Relaxed structures: Ag(001) on Al-ended Ti2AlC(0001) (211 MAX structure)

The metal film is strained to fit the substrate, and the learned potential PET-MAD placed it. DFT then relaxed the substrate's upper half and the film's two nearest planes, with the rest of the film rigid.

The substrate's slab alone (24 Al, 24 C and 48 Ti atoms), relaxed in r2SCAN+rVV10:
96
Lattice="4.5741 7.9226 0 -10.673 2.6409 0 0 0 30.7185" pbc="T T F"
Ti -6.099 1.761 5.5
Ti -3.05 1.761 5.5
Ti -0.001 1.761 5.5
Ti -7.624 4.401 5.5
Ti -4.575 4.401 5.5
Ti -1.525 4.401 5.5
Ti 1.524 4.401 5.5
Ti -6.099 7.042 5.5
Ti -3.05 7.042 5.5
Ti -0.001 7.042 5.5
Ti 3.049 7.042 5.5
Ti -4.575 9.683 5.5
C -0.001 0 6.618
C -7.624 2.641 6.618
C -4.575 2.641 6.618
C -1.525 2.641 6.618
C 1.524 2.641 6.618
C -6.099 5.281 6.618
C -3.05 5.281 6.618
C -0.001 5.281 6.618
C 3.049 5.281 6.618
C -4.575 7.922 6.618
C -1.525 7.922 6.618
C 1.524 7.922 6.618
Ti -1.525 0.88 7.792
Ti -9.149 3.52 7.792
Ti -6.1 3.52 7.792
Ti -3.05 3.52 7.792
Ti -0.001 3.52 7.792
Ti -7.624 6.161 7.792
Ti -4.575 6.161 7.792
Ti -1.525 6.161 7.792
Ti 1.524 6.161 7.792
Ti -6.1 8.802 7.792
Ti -3.05 8.802 7.792
Ti -0.001 8.802 7.792
Al -6.099 1.761 10.059
Al -3.049 1.761 10.059
Al 0 1.761 10.059
Al -7.624 4.401 10.059
Al -4.574 4.401 10.059
Al -1.525 4.401 10.059
Al 1.525 4.401 10.059
Al -6.099 7.042 10.059
Al -3.049 7.042 10.059
Al 0 7.042 10.059
Al 3.049 7.042 10.059
Al -4.574 9.683 10.059
Ti -1.525 0.88 12.334
Ti -9.148 3.521 12.334
Ti -6.099 3.521 12.334
Ti -3.049 3.521 12.334
Ti 0 3.521 12.334
Ti -7.624 6.162 12.334
Ti -4.574 6.162 12.334
Ti -1.525 6.162 12.334
Ti 1.525 6.162 12.334
Ti -6.099 8.803 12.334
Ti -3.049 8.803 12.334
Ti 0 8.803 12.334
C 0 0 13.472
C -7.624 2.641 13.472
C -4.574 2.641 13.472
C -1.525 2.641 13.472
C 1.524 2.641 13.472
C -6.099 5.282 13.472
C -3.05 5.282 13.472
C 0 5.282 13.472
C 3.049 5.282 13.472
C -4.575 7.923 13.472
C -1.525 7.923 13.472
C 1.524 7.923 13.472
Ti -6.099 1.761 14.634
Ti -3.05 1.761 14.634
Ti -0.001 1.761 14.634
Ti -7.624 4.402 14.634
Ti -4.575 4.402 14.634
Ti -1.525 4.402 14.634
Ti 1.524 4.402 14.634
Ti -6.099 7.043 14.634
Ti -3.05 7.042 14.634
Ti -0.001 7.042 14.634
Ti 3.049 7.042 14.634
Ti -4.575 9.683 14.634
Al -1.525 0.88 16.864
Al -9.149 3.521 16.864
Al -6.099 3.521 16.864
Al -3.05 3.521 16.864
Al 0 3.521 16.864
Al -7.624 6.162 16.864
Al -4.575 6.162 16.864
Al -1.525 6.162 16.864
Al 1.524 6.162 16.864
Al -6.099 8.803 16.864
Al -3.05 8.803 16.864
Al 0 8.803 16.864

The strained film alone (44 Ag atoms), relaxed in r2SCAN+rVV10:
44
Lattice="4.5741 7.9226 0 -10.673 2.6409 0 0 0 30.7185" pbc="T T F"
Ag -1.213 0.357 19.306
Ag 1.005 2.277 19.306
Ag -3.292 2.517 19.306
Ag -7.589 2.757 19.306
Ag -1.075 4.438 19.306
Ag -5.371 4.678 19.306
Ag 1.143 6.359 19.306
Ag -3.154 6.599 19.306
Ag -7.451 6.839 19.306
Ag -0.936 8.519 19.306
Ag -5.233 8.759 19.306
Ag -1.143 2.398 21.229
Ag -5.44 2.638 21.229
Ag -9.737 2.878 21.229
Ag 1.075 4.319 21.229
Ag -3.222 4.559 21.229
Ag -7.519 4.799 21.229
Ag 3.292 6.239 21.229
Ag -1.005 6.479 21.229
Ag -5.302 6.719 21.229
Ag 1.213 8.4 21.229
Ag -3.084 8.64 21.229
Ag -1.21 0.359 23.2
Ag 1.008 2.28 23.2
Ag -3.289 2.52 23.2
Ag -7.586 2.76 23.2
Ag -1.071 4.441 23.2
Ag -5.368 4.681 23.2
Ag 1.147 6.361 23.2
Ag -3.15 6.601 23.2
Ag -7.447 6.842 23.2
Ag -0.933 8.522 23.2
Ag -5.23 8.762 23.2
Ag -1.141 2.4 25.237
Ag -5.437 2.64 25.237
Ag -9.734 2.88 25.237
Ag 1.077 4.321 25.237
Ag -3.22 4.561 25.237
Ag -7.517 4.801 25.237
Ag 3.295 6.241 25.237
Ag -1.002 6.481 25.237
Ag -5.299 6.721 25.237
Ag 1.216 8.402 25.237
Ag -3.081 8.642 25.237
